Relaxed structures from a DFT study of SiH3Cl adsorbed on Ru(0001), with a quarter layer of O in hcp hollows (2×2)

They can include metastable forms and reference structures, such as a clean host or a free molecule. Learned potentials proposed many of the starting structures, and made any amorphous part.

A slab (ClH3O4Ru64Si), relaxed in r2SCAN+rVV10 with the first 32 atoms held:
73
Lattice="10.788 0 0 -5.394 9.3427 0 0 0 24" pbc="T T F"
Ru 0 1.557 5
Ru 2.697 1.557 5
Ru 5.394 1.557 5
Ru 8.091 1.557 5
Ru -1.349 3.893 5
Ru 1.349 3.893 5
Ru 4.045 3.893 5
Ru 6.743 3.893 5
Ru -2.697 6.229 5
Ru 0 6.229 5
Ru 2.697 6.229 5
Ru 5.394 6.229 5
Ru -4.045 8.564 5
Ru -1.349 8.564 5
Ru 1.349 8.564 5
Ru 4.045 8.564 5
Ru 1.349 0.779 7.126
Ru 4.045 0.779 7.126
Ru 6.743 0.779 7.126
Ru 9.44 0.779 7.126
Ru 0 3.114 7.126
Ru 2.697 3.114 7.126
Ru 5.394 3.114 7.126
Ru 8.091 3.114 7.126
Ru -1.349 5.45 7.126
Ru 1.349 5.45 7.126
Ru 4.045 5.45 7.126
Ru 6.743 5.45 7.126
Ru -2.697 7.786 7.126
Ru 0 7.786 7.126
Ru 2.697 7.786 7.126
Ru 5.394 7.786 7.126
Ru 0.007 1.554 9.214
Ru 5.401 1.553 9.214
Ru -2.69 6.225 9.213
Ru 2.704 6.225 9.214
Ru 2.702 1.53 9.275
Ru 8.096 1.527 9.27
Ru -1.32 3.904 9.273
Ru 1.327 3.905 9.274
Ru 4.071 3.903 9.276
Ru 6.718 3.909 9.268
Ru 0.005 6.198 9.273
Ru 5.399 6.199 9.274
Ru -4.018 8.575 9.274
Ru -1.374 8.578 9.267
Ru 1.377 8.575 9.27
Ru 4.02 8.579 9.268
Ru 2.704 3.11 11.313
Ru 8.09 3.114 11.265
Ru 0 7.787 11.265
Ru 5.393 7.787 11.267
Ru 1.429 0.718 11.358
Ru 3.975 0.722 11.35
Ru 6.826 0.731 11.362
Ru 9.361 0.735 11.361
Ru -0.012 3.201 11.355
Ru 5.408 3.204 11.351
Ru -1.264 5.402 11.363
Ru 1.268 5.417 11.355
Ru 4.138 5.411 11.358
Ru 6.668 5.407 11.363
Ru -2.696 7.872 11.363
Ru 2.696 7.876 11.361
O 0.006 1.551 12.488
O 5.393 1.56 12.498
O -2.69 6.225 12.497
O 2.705 6.227 12.488
Cl 2.547 3.216 13.864
H 3.904 0.738 14.619
H 5.254 2.804 14.893
Si 3.942 2.151 15.033
H 3.399 2.327 16.397

A slab (ClH3O4Ru64Si), relaxed in r2SCAN+rVV10 with the first 32 atoms held:
73
Lattice="10.788 0 0 -5.394 9.3427 0 0 0 24" pbc="T T F"
Ru 0 1.557 5
Ru 2.697 1.557 5
Ru 5.394 1.557 5
Ru 8.091 1.557 5
Ru -1.349 3.893 5
Ru 1.349 3.893 5
Ru 4.045 3.893 5
Ru 6.743 3.893 5
Ru -2.697 6.229 5
Ru 0 6.229 5
Ru 2.697 6.229 5
Ru 5.394 6.229 5
Ru -4.045 8.564 5
Ru -1.349 8.564 5
Ru 1.349 8.564 5
Ru 4.045 8.564 5
Ru 1.349 0.779 7.126
Ru 4.045 0.779 7.126
Ru 6.743 0.779 7.126
Ru 9.44 0.779 7.126
Ru 0 3.114 7.126
Ru 2.697 3.114 7.126
Ru 5.394 3.114 7.126
Ru 8.091 3.114 7.126
Ru -1.349 5.45 7.126
Ru 1.349 5.45 7.126
Ru 4.045 5.45 7.126
Ru 6.743 5.45 7.126
Ru -2.697 7.786 7.126
Ru 0 7.786 7.126
Ru 2.697 7.786 7.126
Ru 5.394 7.786 7.126
Ru 5.4 1.547 9.227
Ru 0.003 1.552 9.212
Ru -2.695 6.228 9.213
Ru 2.706 6.234 9.223
Ru -4.02 8.58 9.249
Ru 2.711 1.531 9.264
Ru 8.105 1.532 9.261
Ru -1.328 3.905 9.253
Ru 1.329 3.909 9.255
Ru 4.069 3.903 9.268
Ru 6.723 3.909 9.261
Ru 0 6.204 9.255
Ru 5.402 6.186 9.253
Ru -1.374 8.577 9.266
Ru 1.379 8.585 9.261
Ru 4.032 8.597 9.263
Ru 2.697 3.114 11.256
Ru 8.094 3.122 11.278
Ru 0.007 3.22 11.333
Ru -1.264 5.402 11.347
Ru 1.256 5.403 11.338
Ru 0.007 7.79 11.254
Ru 5.39 7.779 11.332
Ru 1.443 0.743 11.352
Ru 3.963 0.724 11.359
Ru 6.797 0.714 11.377
Ru 5.398 3.19 11.351
Ru 4.114 5.376 11.376
Ru 6.689 5.381 11.387
Ru 2.663 7.841 11.355
Ru -2.7 7.866 11.357
Ru 9.409 0.75 11.551
O 5.36 1.555 12.493
H 8.188 1.626 12.488
O 0.156 1.696 12.527
O -2.646 6.214 12.495
O 2.647 6.162 12.487
H 5.456 6.512 12.498
Si 4.537 8.556 13.375
H 3.469 7.903 14.176
Cl -4.959 9.183 14.859

A slab (ClH3O4Ru64Si), relaxed in r2SCAN+rVV10 with the first 32 atoms held:
73
Lattice="10.788 0 0 -5.394 9.3427 0 0 0 24" pbc="T T F"
Ru 0 1.557 5
Ru 2.697 1.557 5
Ru 5.394 1.557 5
Ru 8.091 1.557 5
Ru -1.349 3.893 5
Ru 1.349 3.893 5
Ru 4.045 3.893 5
Ru 6.743 3.893 5
Ru -2.697 6.229 5
Ru 0 6.229 5
Ru 2.697 6.229 5
Ru 5.394 6.229 5
Ru -4.045 8.564 5
Ru -1.349 8.564 5
Ru 1.349 8.564 5
Ru 4.045 8.564 5
Ru 1.349 0.779 7.126
Ru 4.045 0.779 7.126
Ru 6.743 0.779 7.126
Ru 9.44 0.779 7.126
Ru 0 3.114 7.126
Ru 2.697 3.114 7.126
Ru 5.394 3.114 7.126
Ru 8.091 3.114 7.126
Ru -1.349 5.45 7.126
Ru 1.349 5.45 7.126
Ru 4.045 5.45 7.126
Ru 6.743 5.45 7.126
Ru -2.697 7.786 7.126
Ru 0 7.786 7.126
Ru 2.697 7.786 7.126
Ru 5.394 7.786 7.126
Ru 0.008 1.544 9.224
Ru 2.686 1.538 9.248
Ru 5.399 1.547 9.25
Ru 8.109 1.543 9.224
Ru 4.059 3.904 9.248
Ru -2.691 6.231 9.215
Ru 2.707 6.229 9.219
Ru -1.324 3.906 9.27
Ru 1.339 3.901 9.282
Ru 6.73 3.899 9.252
Ru 0.002 6.208 9.28
Ru 5.397 6.199 9.265
Ru -4.016 8.569 9.261
Ru -1.361 8.566 9.257
Ru 1.368 8.571 9.267
Ru 4.008 8.586 9.268
Ru 1.399 0.723 11.341
Ru 3.989 0.781 11.31
Ru 2.724 3.1 11.266
Ru 8.061 3.114 11.27
Ru 5.408 3.183 11.301
Ru -0.001 7.78 11.317
Ru 5.393 7.778 11.258
Ru -2.718 7.862 11.34
Ru 9.397 0.725 11.354
Ru 0 3.198 11.36
Ru -1.277 5.384 11.357
Ru 1.274 5.389 11.359
Ru 4.133 5.406 11.352
Ru 6.663 5.411 11.352
Ru 2.733 7.834 11.357
Ru 6.744 0.765 11.466
H 6.741 2.305 12.396
H 8.011 0.048 12.514
O 0.021 1.571 12.495
O -2.704 6.222 12.475
O 2.703 6.184 12.492
O 4.015 0.963 13.341
Si 5.539 0.442 13.496
Cl -0.015 7.635 13.812
H 6.168 0.87 14.768

A slab (ClH3O4Ru64Si), relaxed in r2SCAN+rVV10 with the first 32 atoms held:
73
Lattice="10.788 0 0 -5.394 9.3427 0 0 0 24" pbc="T T F"
Ru 0 1.557 5
Ru 2.697 1.557 5
Ru 5.394 1.557 5
Ru 8.091 1.557 5
Ru -1.349 3.893 5
Ru 1.349 3.893 5
Ru 4.045 3.893 5
Ru 6.743 3.893 5
Ru -2.697 6.229 5
Ru 0 6.229 5
Ru 2.697 6.229 5
Ru 5.394 6.229 5
Ru -4.045 8.564 5
Ru -1.349 8.564 5
Ru 1.349 8.564 5
Ru 4.045 8.564 5
Ru 1.349 0.779 7.126
Ru 4.045 0.779 7.126
Ru 6.743 0.779 7.126
Ru 9.44 0.779 7.126
Ru 0 3.114 7.126
Ru 2.697 3.114 7.126
Ru 5.394 3.114 7.126
Ru 8.091 3.114 7.126
Ru -1.349 5.45 7.126
Ru 1.349 5.45 7.126
Ru 4.045 5.45 7.126
Ru 6.743 5.45 7.126
Ru -2.697 7.786 7.126
Ru 0 7.786 7.126
Ru 2.697 7.786 7.126
Ru 5.394 7.786 7.126
Ru 0.008 1.554 9.214
Ru 5.401 1.554 9.214
Ru -2.69 6.225 9.213
Ru 2.704 6.225 9.215
Ru 2.702 1.529 9.275
Ru 8.096 1.528 9.27
Ru -1.32 3.905 9.273
Ru 1.327 3.906 9.274
Ru 4.07 3.902 9.277
Ru 6.717 3.909 9.269
Ru 0.005 6.199 9.272
Ru 5.399 6.199 9.273
Ru -4.018 8.575 9.272
Ru -1.373 8.58 9.268
Ru 1.377 8.575 9.27
Ru 4.02 8.579 9.267
Ru 2.696 3.11 11.315
Ru 8.09 3.114 11.265
Ru 0 7.787 11.265
Ru 5.393 7.787 11.265
Ru 1.426 0.719 11.358
Ru 3.977 0.723 11.356
Ru 6.828 0.73 11.361
Ru 9.362 0.735 11.36
Ru -0.012 3.204 11.354
Ru 5.408 3.205 11.354
Ru -1.265 5.403 11.363
Ru 1.268 5.417 11.355
Ru 4.136 5.412 11.357
Ru 6.667 5.408 11.363
Ru -2.697 7.871 11.361
Ru 2.697 7.875 11.362
O 0 1.561 12.49
O 5.406 1.562 12.49
O -2.69 6.227 12.498
O 2.704 6.223 12.493
Cl 2.691 3.241 13.881
H 1.482 0.642 14.461
H 3.939 0.664 14.48
Si 2.701 1.371 14.852
H 2.688 1.748 16.282

A slab (ClH3O4Ru64Si), relaxed in rev-vdW-DF2 with the first 32 atoms held:
73
Lattice="10.8452 0 0 -5.4226 9.3922 0 0 0 24.1272" pbc="T T F"
Ru 0 1.565 5.027
Ru 2.711 1.565 5.027
Ru 5.423 1.565 5.027
Ru 8.134 1.565 5.027
Ru -1.356 3.914 5.027
Ru 1.356 3.914 5.027
Ru 4.066 3.914 5.027
Ru 6.779 3.914 5.027
Ru -2.711 6.262 5.027
Ru 0 6.262 5.027
Ru 2.711 6.262 5.027
Ru 5.423 6.262 5.027
Ru -4.066 8.609 5.027
Ru -1.356 8.609 5.027
Ru 1.356 8.609 5.027
Ru 4.066 8.609 5.027
Ru 1.356 0.783 7.164
Ru 4.066 0.783 7.164
Ru 6.779 0.783 7.164
Ru 9.49 0.783 7.164
Ru 0 3.131 7.164
Ru 2.711 3.131 7.164
Ru 5.423 3.131 7.164
Ru 8.134 3.131 7.164
Ru -1.356 5.479 7.164
Ru 1.356 5.479 7.164
Ru 4.066 5.479 7.164
Ru 6.779 5.479 7.164
Ru -2.711 7.827 7.164
Ru 0 7.827 7.164
Ru 2.711 7.827 7.164
Ru 5.423 7.827 7.164
Ru 2.716 1.542 9.325
Ru 8.138 1.538 9.317
Ru 0.007 1.562 9.265
Ru 5.429 1.562 9.265
Ru -1.329 3.923 9.318
Ru 1.333 3.927 9.319
Ru 4.09 3.922 9.325
Ru 6.754 3.927 9.316
Ru 0.005 6.234 9.318
Ru 5.428 6.234 9.32
Ru -2.705 6.258 9.264
Ru 2.718 6.258 9.265
Ru -4.04 8.62 9.32
Ru -1.38 8.624 9.316
Ru 1.382 8.62 9.317
Ru 4.044 8.623 9.314
Ru 8.134 3.131 11.327
Ru 0.001 7.827 11.326
Ru 5.421 7.828 11.327
Ru 1.434 0.722 11.416
Ru 4 0.729 11.414
Ru 6.862 0.734 11.422
Ru 9.414 0.74 11.42
Ru 2.706 3.134 11.379
Ru -0.014 3.215 11.414
Ru 5.435 3.216 11.414
Ru -1.275 5.432 11.42
Ru 1.276 5.449 11.414
Ru 4.159 5.441 11.416
Ru 6.706 5.437 11.422
Ru -2.711 7.91 11.422
Ru 2.71 7.914 11.42
O 0.009 1.554 12.558
O 5.428 1.563 12.559
O -2.703 6.256 12.565
O 2.726 6.259 12.557
Cl 2.837 3.059 13.945
H -0.028 3.282 14.578
H 1.209 5.427 14.575
Si 1.216 3.994 14.952
H 1.574 3.79 16.381

A slab (ClH3O4Ru64Si), relaxed in vdW-DF2 with the first 32 atoms held:
73
Lattice="11.1785 0 0 -5.5893 9.6809 0 0 0 24.8688" pbc="T T F"
Ru 0 1.613 5.181
Ru 2.795 1.613 5.181
Ru 5.589 1.613 5.181
Ru 8.384 1.613 5.181
Ru -1.398 4.034 5.181
Ru 1.398 4.034 5.181
Ru 4.191 4.034 5.181
Ru 6.987 4.034 5.181
Ru -2.795 6.455 5.181
Ru 0 6.455 5.181
Ru 2.795 6.455 5.181
Ru 5.589 6.455 5.181
Ru -4.191 8.874 5.181
Ru -1.398 8.874 5.181
Ru 1.398 8.874 5.181
Ru 4.191 8.874 5.181
Ru 1.398 0.807 7.384
Ru 4.191 0.807 7.384
Ru 6.987 0.807 7.384
Ru 9.782 0.807 7.384
Ru 0 3.227 7.384
Ru 2.795 3.227 7.384
Ru 5.589 3.227 7.384
Ru 8.384 3.227 7.384
Ru -1.398 5.647 7.384
Ru 1.398 5.647 7.384
Ru 4.191 5.647 7.384
Ru 6.987 5.647 7.384
Ru -2.795 8.068 7.384
Ru 0 8.068 7.384
Ru 2.795 8.068 7.384
Ru 5.589 8.068 7.384
Ru 0.007 1.61 9.541
Ru 5.595 1.61 9.542
Ru -2.789 6.451 9.541
Ru 2.801 6.451 9.541
Ru 2.799 1.585 9.617
Ru 8.389 1.58 9.607
Ru -1.366 4.047 9.607
Ru 1.372 4.049 9.611
Ru 4.219 4.045 9.617
Ru 6.956 4.051 9.604
Ru 0.004 6.42 9.607
Ru 5.593 6.42 9.61
Ru -4.16 8.888 9.61
Ru -1.427 8.892 9.604
Ru 1.429 8.888 9.607
Ru 4.163 8.891 9.603
Ru 2.791 3.229 11.714
Ru 8.384 3.227 11.666
Ru 0 8.068 11.666
Ru 5.587 8.069 11.668
Ru 1.49 0.739 11.774
Ru 4.11 0.745 11.769
Ru 7.086 0.75 11.779
Ru 9.692 0.757 11.778
Ru -0.013 3.328 11.767
Ru 5.602 3.33 11.769
Ru -1.302 5.592 11.777
Ru 1.303 5.608 11.767
Ru 4.297 5.601 11.773
Ru 6.901 5.598 11.778
Ru -2.795 8.166 11.778
Ru 2.794 8.17 11.778
O 0.01 1.61 12.902
O 5.594 1.611 12.899
O -2.786 6.449 12.909
O 2.803 6.447 12.901
Cl 2.965 3.126 14.553
H 0.114 3.366 15.202
H 1.343 5.481 15.21
Si 1.351 4.06 15.589
H 1.669 3.87 17.016

A slab (ClH3O4Ru64Si), relaxed in RPBE with the first 32 atoms held:
73
Lattice="10.939 0 0 -5.4695 9.4735 0 0 0 24.336" pbc="T T F"
Ru 0 1.579 5.07
Ru 2.735 1.579 5.07
Ru 5.47 1.579 5.07
Ru 8.204 1.579 5.07
Ru -1.368 3.947 5.07
Ru 1.368 3.947 5.07
Ru 4.102 3.947 5.07
Ru 6.837 3.947 5.07
Ru -2.735 6.316 5.07
Ru 0 6.316 5.07
Ru 2.735 6.316 5.07
Ru 5.469 6.316 5.07
Ru -4.102 8.684 5.07
Ru -1.368 8.684 5.07
Ru 1.368 8.684 5.07
Ru 4.102 8.684 5.07
Ru 1.368 0.79 7.226
Ru 4.102 0.79 7.226
Ru 6.837 0.79 7.226
Ru 9.572 0.79 7.226
Ru 0 3.158 7.226
Ru 2.735 3.158 7.226
Ru 5.469 3.158 7.226
Ru 8.204 3.158 7.226
Ru -1.368 5.526 7.226
Ru 1.368 5.526 7.226
Ru 4.102 5.526 7.226
Ru 6.837 5.526 7.226
Ru -2.735 7.895 7.226
Ru 0 7.895 7.226
Ru 2.735 7.895 7.226
Ru 5.47 7.895 7.226
Ru 0.006 1.575 9.342
Ru 5.476 1.575 9.342
Ru -2.729 6.312 9.342
Ru 2.741 6.312 9.342
Ru 2.739 1.549 9.403
Ru 8.209 1.549 9.403
Ru -1.339 3.959 9.402
Ru 1.34 3.963 9.399
Ru 4.131 3.959 9.403
Ru 6.809 3.963 9.399
Ru 0.004 6.285 9.402
Ru 5.474 6.285 9.402
Ru -4.074 8.696 9.403
Ru -1.395 8.7 9.399
Ru 1.396 8.696 9.402
Ru 4.075 8.7 9.399
Ru 2.733 3.159 11.421
Ru 8.203 3.159 11.42
Ru -0.002 7.896 11.42
Ru 5.468 7.896 11.42
Ru 1.451 0.741 11.521
Ru 4.025 0.746 11.52
Ru 6.921 0.741 11.521
Ru 9.495 0.747 11.52
Ru -0.002 3.246 11.52
Ru 5.469 3.247 11.52
Ru -1.283 5.478 11.521
Ru 1.29 5.484 11.519
Ru 4.186 5.478 11.521
Ru 6.76 5.483 11.52
Ru -2.736 7.983 11.52
Ru 2.733 7.983 11.52
O 0.006 1.576 12.667
O 5.476 1.576 12.666
O -2.729 6.312 12.668
O 2.74 6.312 12.668
H 0.693 4.641 15.868
Cl 3.449 3.761 16.253
H 2.244 6.401 16.576
Si 1.839 4.979 16.759
H 1.485 4.717 18.183

A slab (ClH3O4Ru64Si), relaxed in rev-vdW-DF2 with the first 32 atoms held:
73
Lattice="10.8452 0 0 -5.4226 9.3922 0 0 0 24.1272" pbc="T T F"
Ru 0 1.565 5.027
Ru 2.711 1.565 5.027
Ru 5.423 1.565 5.027
Ru 8.134 1.565 5.027
Ru -1.356 3.914 5.027
Ru 1.356 3.914 5.027
Ru 4.066 3.914 5.027
Ru 6.779 3.914 5.027
Ru -2.711 6.262 5.027
Ru 0 6.262 5.027
Ru 2.711 6.262 5.027
Ru 5.423 6.262 5.027
Ru -4.066 8.609 5.027
Ru -1.356 8.609 5.027
Ru 1.356 8.609 5.027
Ru 4.066 8.609 5.027
Ru 1.356 0.783 7.164
Ru 4.066 0.783 7.164
Ru 6.779 0.783 7.164
Ru 9.49 0.783 7.164
Ru 0 3.131 7.164
Ru 2.711 3.131 7.164
Ru 5.423 3.131 7.164
Ru 8.134 3.131 7.164
Ru -1.356 5.479 7.164
Ru 1.356 5.479 7.164
Ru 4.066 5.479 7.164
Ru 6.779 5.479 7.164
Ru -2.711 7.827 7.164
Ru 0 7.827 7.164
Ru 2.711 7.827 7.164
Ru 5.423 7.827 7.164
Ru 2.7 1.548 9.298
Ru 0.008 1.553 9.271
Ru 5.427 1.555 9.3
Ru 8.152 1.554 9.274
Ru -1.333 3.926 9.317
Ru 1.347 3.921 9.329
Ru 4.078 3.924 9.295
Ru 6.767 3.919 9.298
Ru 0.002 6.243 9.327
Ru 5.425 6.235 9.311
Ru -2.706 6.264 9.264
Ru 2.72 6.261 9.268
Ru -4.04 8.615 9.309
Ru -1.368 8.612 9.306
Ru 1.373 8.615 9.315
Ru 4.031 8.63 9.315
Ru 2.739 3.119 11.328
Ru 8.104 3.131 11.333
Ru 5.423 7.819 11.321
Ru 1.403 0.729 11.402
Ru 9.452 0.733 11.414
Ru 4.013 0.788 11.374
Ru -0.001 3.212 11.42
Ru 5.434 3.196 11.362
Ru -1.285 5.413 11.417
Ru 1.282 5.419 11.418
Ru 4.153 5.436 11.412
Ru 6.701 5.444 11.411
Ru -0.002 7.823 11.379
Ru -2.735 7.901 11.401
Ru 2.747 7.873 11.416
Ru 6.778 0.768 11.513
H 6.782 2.33 12.459
O -2.716 6.254 12.544
H 8.073 0.048 12.564
O 0.024 1.583 12.566
O 2.717 6.214 12.559
O 4.053 0.98 13.41
Si 5.591 0.458 13.568
Cl -0.004 7.683 13.873
H 6.217 0.879 14.855

A slab (ClH3O4Ru64Si), relaxed in vdW-DF2 with the first 32 atoms held:
73
Lattice="11.1785 0 0 -5.5893 9.6809 0 0 0 24.8688" pbc="T T F"
Ru 0 1.613 5.181
Ru 2.795 1.613 5.181
Ru 5.589 1.613 5.181
Ru 8.384 1.613 5.181
Ru -1.398 4.034 5.181
Ru 1.398 4.034 5.181
Ru 4.191 4.034 5.181
Ru 6.987 4.034 5.181
Ru -2.795 6.455 5.181
Ru 0 6.455 5.181
Ru 2.795 6.455 5.181
Ru 5.589 6.455 5.181
Ru -4.191 8.874 5.181
Ru -1.398 8.874 5.181
Ru 1.398 8.874 5.181
Ru 4.191 8.874 5.181
Ru 1.398 0.807 7.384
Ru 4.191 0.807 7.384
Ru 6.987 0.807 7.384
Ru 9.782 0.807 7.384
Ru 0 3.227 7.384
Ru 2.795 3.227 7.384
Ru 5.589 3.227 7.384
Ru 8.384 3.227 7.384
Ru -1.398 5.647 7.384
Ru 1.398 5.647 7.384
Ru 4.191 5.647 7.384
Ru 6.987 5.647 7.384
Ru -2.795 8.068 7.384
Ru 0 8.068 7.384
Ru 2.795 8.068 7.384
Ru 5.589 8.068 7.384
Ru 0.008 1.599 9.549
Ru -2.788 6.456 9.539
Ru 2.804 6.454 9.547
Ru 2.784 1.591 9.584
Ru 5.595 1.599 9.591
Ru 8.4 1.595 9.556
Ru -1.37 4.048 9.607
Ru 1.385 4.043 9.616
Ru 4.205 4.048 9.579
Ru 6.975 4.042 9.582
Ru 0 6.429 9.619
Ru 5.592 6.42 9.599
Ru -4.158 8.88 9.597
Ru -1.411 8.879 9.595
Ru 1.417 8.886 9.606
Ru 4.149 8.9 9.605
Ru 4.131 0.807 11.729
Ru 2.828 3.213 11.665
Ru 8.351 3.223 11.671
Ru 5.603 3.306 11.703
Ru -0.002 8.059 11.715
Ru 5.588 8.059 11.658
Ru 1.461 0.742 11.754
Ru 9.725 0.747 11.769
Ru 0 3.32 11.772
Ru -1.313 5.568 11.772
Ru 1.31 5.574 11.771
Ru 4.297 5.59 11.765
Ru 6.895 5.603 11.765
Ru 2.831 8.125 11.765
Ru -2.817 8.161 11.755
Ru 6.982 0.779 11.925
H 6.988 2.405 12.791
H 8.326 0.064 12.936
O 0.026 1.626 12.902
O -2.802 6.448 12.878
O 2.803 6.403 12.892
O 4.233 0.983 13.816
Si 5.772 0.476 14.031
Cl 0.029 7.959 14.354
H 6.373 0.922 15.309

A slab (ClH3O4Ru64Si), relaxed in RPBE with the first 32 atoms held:
73
Lattice="10.939 0 0 -5.4695 9.4735 0 0 0 24.336" pbc="T T F"
Ru 0 1.579 5.07
Ru 2.735 1.579 5.07
Ru 5.47 1.579 5.07
Ru 8.204 1.579 5.07
Ru -1.368 3.947 5.07
Ru 1.368 3.947 5.07
Ru 4.102 3.947 5.07
Ru 6.837 3.947 5.07
Ru -2.735 6.316 5.07
Ru 0 6.316 5.07
Ru 2.735 6.316 5.07
Ru 5.469 6.316 5.07
Ru -4.102 8.684 5.07
Ru -1.368 8.684 5.07
Ru 1.368 8.684 5.07
Ru 4.102 8.684 5.07
Ru 1.368 0.79 7.226
Ru 4.102 0.79 7.226
Ru 6.837 0.79 7.226
Ru 9.572 0.79 7.226
Ru 0 3.158 7.226
Ru 2.735 3.158 7.226
Ru 5.469 3.158 7.226
Ru 8.204 3.158 7.226
Ru -1.368 5.526 7.226
Ru 1.368 5.526 7.226
Ru 4.102 5.526 7.226
Ru 6.837 5.526 7.226
Ru -2.735 7.895 7.226
Ru 0 7.895 7.226
Ru 2.735 7.895 7.226
Ru 5.47 7.895 7.226
Ru 0.008 1.566 9.346
Ru -2.729 6.318 9.34
Ru 2.744 6.315 9.343
Ru 2.726 1.557 9.381
Ru 5.472 1.567 9.38
Ru 8.223 1.565 9.353
Ru -1.343 3.961 9.399
Ru 1.357 3.956 9.411
Ru 4.115 3.959 9.375
Ru 6.824 3.954 9.379
Ru 0.002 6.298 9.415
Ru 5.471 6.286 9.391
Ru -4.073 8.69 9.389
Ru -1.379 8.687 9.393
Ru 1.384 8.689 9.4
Ru 4.063 8.706 9.397
Ru 2.763 3.145 11.417
Ru 8.171 3.157 11.423
Ru 5.469 7.887 11.41
Ru 1.412 0.736 11.495
Ru 9.532 0.737 11.511
Ru 4.044 0.792 11.481
Ru -0.001 3.241 11.516
Ru 5.486 3.229 11.455
Ru -1.297 5.46 11.514
Ru 1.292 5.466 11.516
Ru 4.189 5.483 11.505
Ru 6.757 5.49 11.505
Ru -0.002 7.893 11.485
Ru 2.773 7.941 11.513
Ru -2.76 7.968 11.496
Ru 6.836 0.776 11.621
H 6.841 2.338 12.548
O -2.747 6.305 12.647
H 8.138 0.051 12.651
O 0.024 1.597 12.671
O 2.746 6.264 12.663
O 4.088 0.998 13.541
Si 5.633 0.466 13.684
Cl 0.003 7.775 14.053
H 6.273 0.915 14.959

A slab (O4Ru64), relaxed in r2SCAN+rVV10 with the first 32 atoms held:
68
Lattice="10.788 0 0 -5.394 9.3427 0 0 0 24" pbc="T T F"
Ru 0 1.557 5
Ru 2.697 1.557 5
Ru 5.394 1.557 5
Ru 8.091 1.557 5
Ru -1.349 3.893 5
Ru 1.349 3.893 5
Ru 4.045 3.893 5
Ru 6.743 3.893 5
Ru -2.697 6.229 5
Ru 0 6.229 5
Ru 2.697 6.229 5
Ru 5.394 6.229 5
Ru -4.045 8.564 5
Ru -1.349 8.564 5
Ru 1.349 8.564 5
Ru 4.045 8.564 5
Ru 1.349 0.779 7.126
Ru 4.045 0.779 7.126
Ru 6.743 0.779 7.126
Ru 9.44 0.779 7.126
Ru 0 3.114 7.126
Ru 2.697 3.114 7.126
Ru 5.394 3.114 7.126
Ru 8.091 3.114 7.126
Ru -1.349 5.45 7.126
Ru 1.349 5.45 7.126
Ru 4.045 5.45 7.126
Ru 6.743 5.45 7.126
Ru -2.697 7.786 7.126
Ru 0 7.786 7.126
Ru 2.697 7.786 7.126
Ru 5.394 7.786 7.126
Ru 0.009 1.555 9.216
Ru 5.399 1.554 9.248
Ru 6.741 3.909 9.241
Ru -2.699 6.23 9.215
Ru 2.704 6.222 9.215
Ru -1.364 8.557 9.241
Ru 2.697 1.536 9.251
Ru 8.098 1.542 9.258
Ru -1.326 3.894 9.277
Ru 1.33 3.903 9.259
Ru 4.064 3.903 9.25
Ru 0.01 6.208 9.277
Ru 5.407 6.195 9.277
Ru -4.01 8.569 9.277
Ru 1.365 8.566 9.258
Ru 4.025 8.576 9.266
Ru 6.797 0.747 11.298
Ru 2.773 3.07 11.312
Ru 8.042 3.086 11.271
Ru 0 7.841 11.271
Ru 5.397 7.783 11.271
Ru 1.385 0.722 11.358
Ru 9.354 0.738 11.355
Ru 4.019 0.797 11.38
Ru 5.363 3.127 11.379
Ru 0.001 3.199 11.364
Ru -1.269 5.404 11.359
Ru 1.276 5.407 11.364
Ru 4.112 5.446 11.358
Ru 6.643 5.392 11.362
Ru -2.697 7.899 11.361
Ru 2.689 7.88 11.354
O -0.02 1.554 12.491
O -2.697 6.228 12.458
O 2.69 6.247 12.492
O 4.05 2.333 12.703
